Relaxed structures from a DFT study of Hf(HN(CH3)2)(NH) adsorbed on Hf/N-terminated HfN(100)

They can include metastable forms and reference structures, such as a clean host or a free molecule. Learned potentials proposed many of the starting structures, and made any amorphous part.

A slab (C2H8Hf41N42), relaxed in rev-vdW-DF2 with the first 40 atoms held:
93
Lattice="10.1277 0 0 0 10.1277 0 0 0 25" pbc="T T F"
N 0.01 0 6
Hf 5.074 0 6
N 3.048 1.013 6
Hf 8.112 1.013 6
Hf 1.023 2.026 6
N 6.087 2.026 6
Hf 4.061 3.038 6
N 9.125 3.038 6
N 2.035 4.051 6
Hf 7.099 4.051 6
Hf 0.01 5.064 6
N 5.074 5.064 6
Hf 3.048 6.077 6
N 8.112 6.077 6
N 1.023 7.089 6
Hf 6.087 7.089 6
N 4.061 8.102 6
Hf 9.125 8.102 6
Hf 2.035 9.115 6
N 7.099 9.115 6
Hf 0.01 0 8.265
N 5.074 0 8.265
Hf 3.048 1.013 8.265
N 8.112 1.013 8.265
N 1.023 2.026 8.265
Hf 6.087 2.026 8.265
N 4.061 3.038 8.265
Hf 9.125 3.038 8.265
Hf 2.035 4.051 8.265
N 7.099 4.051 8.265
N 0.01 5.064 8.265
Hf 5.074 5.064 8.265
N 3.048 6.077 8.265
Hf 8.112 6.077 8.265
Hf 1.023 7.089 8.265
N 6.087 7.089 8.265
Hf 4.061 8.102 8.265
N 9.125 8.102 8.265
N 2.035 9.115 8.265
Hf 7.099 9.115 8.265
Hf 5.071 0.001 10.516
Hf 8.123 1.036 10.52
Hf 1.012 2.056 10.517
Hf 4.051 3.047 10.524
Hf 7.13 4.059 10.518
Hf 3.033 6.07 10.516
Hf 6.101 7.085 10.521
Hf 9.127 8.082 10.519
Hf 2.032 9.107 10.522
N 0.01 0.005 10.559
N 3.04 1.017 10.558
N 6.087 2.032 10.558
N 9.123 3.031 10.569
N 2.034 4.054 10.578
Hf 0.002 5.053 10.636
N 5.081 5.066 10.563
N 8.114 6.073 10.575
N 1.017 7.078 10.572
N 4.065 8.098 10.556
N 7.104 9.124 10.559
Hf 3.055 0.998 12.708
Hf 6.067 2.025 12.701
Hf 5.076 5.073 12.706
Hf 4.072 8.111 12.714
Hf 7.09 9.134 12.706
Hf 0.017 10.124 12.701
N 5.077 0.006 12.85
N 8.103 1.001 12.828
N 1.039 2.003 12.767
Hf 2.099 4.047 12.816
N 7.071 4.048 12.767
N 0.005 5.058 12.847
N 3.084 6.091 12.793
Hf 8.07 6.128 12.813
Hf 1.062 7.148 12.768
N 9.114 8.141 12.803
N 4.074 3.041 12.856
Hf 9.1 2.993 12.929
N 6.08 7.1 12.856
N 2.042 9.133 12.856
N 9.25 3.288 15.031
Hf 10.122 5.057 14.973
H 8.968 2.642 15.771
H 1.605 6.734 16.267
H 9.8 8.085 16.262
N 0.777 6.36 16.766
C 10.055 7.504 17.161
H 1.912 4.769 17.56
H 9.124 7.133 17.609
C 1.238 5.56 17.918
H 0.446 8.152 17.888
H 0.371 5.092 18.406
H 1.766 6.183 18.659

A slab (C2H8Hf41N42), relaxed in rev-vdW-DF2 with the first 40 atoms held:
93
Lattice="10.1277 0 0 0 10.1277 0 0 0 25" pbc="T T F"
N 0.01 0 6
Hf 5.074 0 6
N 3.048 1.013 6
Hf 8.112 1.013 6
Hf 1.023 2.026 6
N 6.087 2.026 6
Hf 4.061 3.038 6
N 9.125 3.038 6
N 2.035 4.051 6
Hf 7.099 4.051 6
Hf 0.01 5.064 6
N 5.074 5.064 6
Hf 3.048 6.077 6
N 8.112 6.077 6
N 1.023 7.089 6
Hf 6.087 7.089 6
N 4.061 8.102 6
Hf 9.125 8.102 6
Hf 2.035 9.115 6
N 7.099 9.115 6
Hf 0.01 0 8.265
N 5.074 0 8.265
Hf 3.048 1.013 8.265
N 8.112 1.013 8.265
N 1.023 2.026 8.265
Hf 6.087 2.026 8.265
N 4.061 3.038 8.265
Hf 9.125 3.038 8.265
Hf 2.035 4.051 8.265
N 7.099 4.051 8.265
N 0.01 5.064 8.265
Hf 5.074 5.064 8.265
N 3.048 6.077 8.265
Hf 8.112 6.077 8.265
Hf 1.023 7.089 8.265
N 6.087 7.089 8.265
Hf 4.061 8.102 8.265
N 9.125 8.102 8.265
N 2.035 9.115 8.265
Hf 7.099 9.115 8.265
Hf 8.114 1.012 10.515
Hf 1.026 2.034 10.522
Hf 4.059 3.057 10.514
Hf 7.086 4.056 10.52
Hf 0.027 5.072 10.522
Hf 6.055 7.082 10.518
Hf 9.136 8.092 10.525
Hf 2.045 9.085 10.517
Hf 5.062 10.104 10.52
N 3.048 1.008 10.559
N 6.082 2.017 10.558
N 9.122 3.042 10.555
N 2.041 4.063 10.573
N 5.071 5.067 10.58
Hf 3.053 6.09 10.636
N 8.104 6.075 10.564
N 1.025 7.087 10.573
N 4.062 8.11 10.568
N 7.099 9.108 10.559
N 0.017 10.124 10.558
Hf 0.002 0.018 12.708
Hf 3.042 1.016 12.704
Hf 6.094 2.007 12.705
Hf 9.114 3.03 12.711
Hf 8.107 6.069 12.708
Hf 7.117 9.117 12.702
N 5.082 0.012 12.828
N 8.108 1.008 12.849
N 4.075 3 12.789
Hf 2.009 3.987 12.769
Hf 5.107 5.009 12.815
N 10.103 5.05 12.809
N 3.047 6.085 12.847
Hf 0.956 7.105 12.814
N 6.113 7.091 12.77
N 2.018 9.141 12.764
N 1.017 2.009 12.856
N 7.103 4.042 12.856
Hf 4.086 8.148 12.928
N 9.109 8.104 12.856
Hf 3.012 6.112 14.975
N 3.938 7.854 15.031
H 4.281 8.474 15.767
H 0.299 4.636 16.158
H 2.523 3.881 16.353
N 2.306 4.797 16.789
C 0.858 4.831 17.085
H 0.582 5.829 17.451
H 4.203 4.867 17.712
H 0.591 4.078 17.847
C 3.144 4.964 17.993
H 2.979 5.966 18.413
H 2.902 4.213 18.764

A slab (C2H8Hf41N42), relaxed in rev-vdW-DF2 with the first 40 atoms held:
93
Lattice="10.1277 0 0 0 10.1277 0 0 0 25" pbc="T T F"
N 0.01 0 6
Hf 5.074 0 6
N 3.048 1.013 6
Hf 8.112 1.013 6
Hf 1.023 2.026 6
N 6.087 2.026 6
Hf 4.061 3.038 6
N 9.125 3.038 6
N 2.035 4.051 6
Hf 7.099 4.051 6
Hf 0.01 5.064 6
N 5.074 5.064 6
Hf 3.048 6.077 6
N 8.112 6.077 6
N 1.023 7.089 6
Hf 6.087 7.089 6
N 4.061 8.102 6
Hf 9.125 8.102 6
Hf 2.035 9.115 6
N 7.099 9.115 6
Hf 0.01 0 8.265
N 5.074 0 8.265
Hf 3.048 1.013 8.265
N 8.112 1.013 8.265
N 1.023 2.026 8.265
Hf 6.087 2.026 8.265
N 4.061 3.038 8.265
Hf 9.125 3.038 8.265
Hf 2.035 4.051 8.265
N 7.099 4.051 8.265
N 0.01 5.064 8.265
Hf 5.074 5.064 8.265
N 3.048 6.077 8.265
Hf 8.112 6.077 8.265
Hf 1.023 7.089 8.265
N 6.087 7.089 8.265
Hf 4.061 8.102 8.265
N 9.125 8.102 8.265
N 2.035 9.115 8.265
Hf 7.099 9.115 8.265
Hf 5.105 0.007 10.518
Hf 1.007 2.018 10.518
Hf 4.075 3.034 10.521
Hf 7.102 4.031 10.517
Hf 0.007 5.055 10.522
Hf 3.045 6.077 10.516
Hf 6.097 7.112 10.52
Hf 9.115 8.132 10.517
Hf 2.025 9.123 10.524
N 0.008 0.003 10.576
N 3.056 1.015 10.563
Hf 8.106 1.001 10.636
N 6.089 2.022 10.577
N 9.119 3.027 10.575
N 2.039 4.047 10.557
N 5.078 5.072 10.559
N 8.112 6.081 10.559
N 1.015 7.093 10.558
N 4.061 8.109 10.558
N 7.098 9.107 10.568
Hf 3.052 1.021 12.707
Hf 2.046 4.059 12.715
Hf 5.065 5.082 12.706
Hf 8.119 6.072 12.701
Hf 1.03 7.073 12.708
Hf 4.042 8.1 12.701
N 8.109 1.005 12.848
N 1.059 2.038 12.794
Hf 6.047 2.078 12.815
Hf 9.16 3.097 12.772
N 7.087 4.09 12.799
N 3.051 6.082 12.85
N 6.077 7.077 12.828
N 9.141 8.078 12.765
Hf 0.075 10.119 12.816
N 5.046 10.125 12.768
N 4.055 3.048 12.857
N 0.015 5.081 12.855
N 2.049 9.116 12.857
Hf 7.074 9.069 12.927
Hf 8.118 0.989 14.975
N 7.226 9.358 15.03
H 6.954 8.701 15.765
H 9.752 2.653 16.257
H 7.767 3.903 16.507
N 8.985 2.205 16.792
C 8.119 3.273 17.336
H 0.119 0.617 17.37
C 9.574 1.349 17.841
H 7.246 2.823 17.826
H 8.665 3.893 18.068
H 8.772 0.808 18.363
H 0.01 1.944 18.58

A slab (C2H8Hf41N42), relaxed in rev-vdW-DF2 with the first 40 atoms held:
93
Lattice="10.1277 0 0 0 10.1277 0 0 0 25" pbc="T T F"
N 0.01 0 6
Hf 5.074 0 6
N 3.048 1.013 6
Hf 8.112 1.013 6
Hf 1.023 2.026 6
N 6.087 2.026 6
Hf 4.061 3.038 6
N 9.125 3.038 6
N 2.035 4.051 6
Hf 7.099 4.051 6
Hf 0.01 5.064 6
N 5.074 5.064 6
Hf 3.048 6.077 6
N 8.112 6.077 6
N 1.023 7.089 6
Hf 6.087 7.089 6
N 4.061 8.102 6
Hf 9.125 8.102 6
Hf 2.035 9.115 6
N 7.099 9.115 6
Hf 0.01 0 8.265
N 5.074 0 8.265
Hf 3.048 1.013 8.265
N 8.112 1.013 8.265
N 1.023 2.026 8.265
Hf 6.087 2.026 8.265
N 4.061 3.038 8.265
Hf 9.125 3.038 8.265
Hf 2.035 4.051 8.265
N 7.099 4.051 8.265
N 0.01 5.064 8.265
Hf 5.074 5.064 8.265
N 3.048 6.077 8.265
Hf 8.112 6.077 8.265
Hf 1.023 7.089 8.265
N 6.087 7.089 8.265
Hf 4.061 8.102 8.265
N 9.125 8.102 8.265
N 2.035 9.115 8.265
Hf 7.099 9.115 8.265
Hf 8.115 1.012 10.515
Hf 1.026 2.034 10.522
Hf 4.059 3.058 10.515
Hf 7.086 4.056 10.52
Hf 0.027 5.072 10.52
Hf 6.055 7.082 10.518
Hf 9.136 8.093 10.525
Hf 2.046 9.085 10.517
Hf 5.063 10.105 10.52
N 3.048 1.009 10.56
N 6.082 2.018 10.558
N 9.122 3.043 10.556
N 2.041 4.063 10.575
N 5.071 5.067 10.579
Hf 3.053 6.089 10.636
N 8.104 6.075 10.564
N 1.026 7.087 10.575
N 4.062 8.111 10.568
N 7.099 9.108 10.558
N 0.018 10.125 10.558
Hf 0.003 0.018 12.708
Hf 3.042 1.017 12.704
Hf 6.094 2.007 12.705
Hf 9.115 3.031 12.712
Hf 8.107 6.069 12.707
Hf 7.118 9.117 12.701
N 5.083 0.013 12.828
N 8.109 1.008 12.85
N 4.075 3.001 12.79
Hf 2.006 3.989 12.773
Hf 5.109 5.01 12.815
N 10.102 5.05 12.804
N 3.048 6.085 12.848
Hf 0.957 7.103 12.815
N 6.114 7.092 12.769
N 2.018 9.14 12.765
N 1.016 2.01 12.855
N 7.104 4.042 12.857
Hf 4.086 8.148 12.927
N 9.11 8.103 12.857
Hf 3.027 6.108 14.975
N 3.941 7.855 15.031
H 4.282 8.481 15.764
H 2.408 3.883 16.306
H 0.297 4.927 16.407
N 2.363 4.79 16.806
C 0.974 4.991 17.27
H 4.344 4.569 17.498
H 0.876 5.991 17.714
C 3.345 4.774 17.909
H 0.693 4.233 18.022
H 3.36 5.76 18.397
H 3.095 4.01 18.664

A slab (C2H8Hf41N42), relaxed in rev-vdW-DF2 with the first 40 atoms held:
93
Lattice="10.1277 0 0 0 10.1277 0 0 0 25" pbc="T T F"
N 0.01 0 6
Hf 5.074 0 6
N 3.048 1.013 6
Hf 8.112 1.013 6
Hf 1.023 2.026 6
N 6.087 2.026 6
Hf 4.061 3.038 6
N 9.125 3.038 6
N 2.035 4.051 6
Hf 7.099 4.051 6
Hf 0.01 5.064 6
N 5.074 5.064 6
Hf 3.048 6.077 6
N 8.112 6.077 6
N 1.023 7.089 6
Hf 6.087 7.089 6
N 4.061 8.102 6
Hf 9.125 8.102 6
Hf 2.035 9.115 6
N 7.099 9.115 6
Hf 0.01 0 8.265
N 5.074 0 8.265
Hf 3.048 1.013 8.265
N 8.112 1.013 8.265
N 1.023 2.026 8.265
Hf 6.087 2.026 8.265
N 4.061 3.038 8.265
Hf 9.125 3.038 8.265
Hf 2.035 4.051 8.265
N 7.099 4.051 8.265
N 0.01 5.064 8.265
Hf 5.074 5.064 8.265
N 3.048 6.077 8.265
Hf 8.112 6.077 8.265
Hf 1.023 7.089 8.265
N 6.087 7.089 8.265
Hf 4.061 8.102 8.265
N 9.125 8.102 8.265
N 2.035 9.115 8.265
Hf 7.099 9.115 8.265
Hf 5.084 0.023 10.52
Hf 8.101 1.043 10.517
Hf 1.012 2.034 10.524
Hf 4.092 3.046 10.518
Hf 10.121 5.057 10.517
Hf 3.062 6.072 10.521
Hf 6.089 7.069 10.519
Hf 9.121 8.094 10.522
Hf 2.032 9.116 10.516
N 0.001 0.004 10.558
N 3.048 1.019 10.558
N 6.085 2.018 10.568
N 9.123 3.041 10.578
Hf 7.091 4.04 10.636
N 2.042 4.053 10.563
N 5.075 5.06 10.575
N 8.106 6.065 10.574
N 1.026 7.085 10.556
N 4.065 8.11 10.559
N 7.099 9.119 10.559
Hf 3.028 1.011 12.701
Hf 2.037 4.06 12.706
Hf 1.033 7.098 12.714
Hf 4.052 8.12 12.706
Hf 7.106 9.11 12.702
Hf 0.016 10.112 12.708
N 8.128 0.989 12.767
N 4.032 3.035 12.767
Hf 9.188 3.033 12.816
N 7.094 4.044 12.847
N 0.045 5.077 12.793
Hf 5.031 5.114 12.814
Hf 8.15 6.134 12.771
N 6.074 7.128 12.802
N 2.038 9.12 12.85
N 5.064 10.115 12.828
N 1.035 2.027 12.857
Hf 6.061 1.979 12.927
N 3.041 6.086 12.856
N 9.13 8.119 12.855
N 6.211 2.269 15.03
Hf 7.079 4.039 14.975
H 5.934 1.616 15.766
H 8.624 5.759 16.302
H 6.623 7.004 16.368
N 7.824 5.324 16.797
C 6.918 6.404 17.241
H 9.048 3.765 17.52
H 6.013 5.966 17.682
C 8.34 4.508 17.914
H 7.408 7.051 17.989
H 7.504 3.981 18.395
H 8.847 5.131 18.671
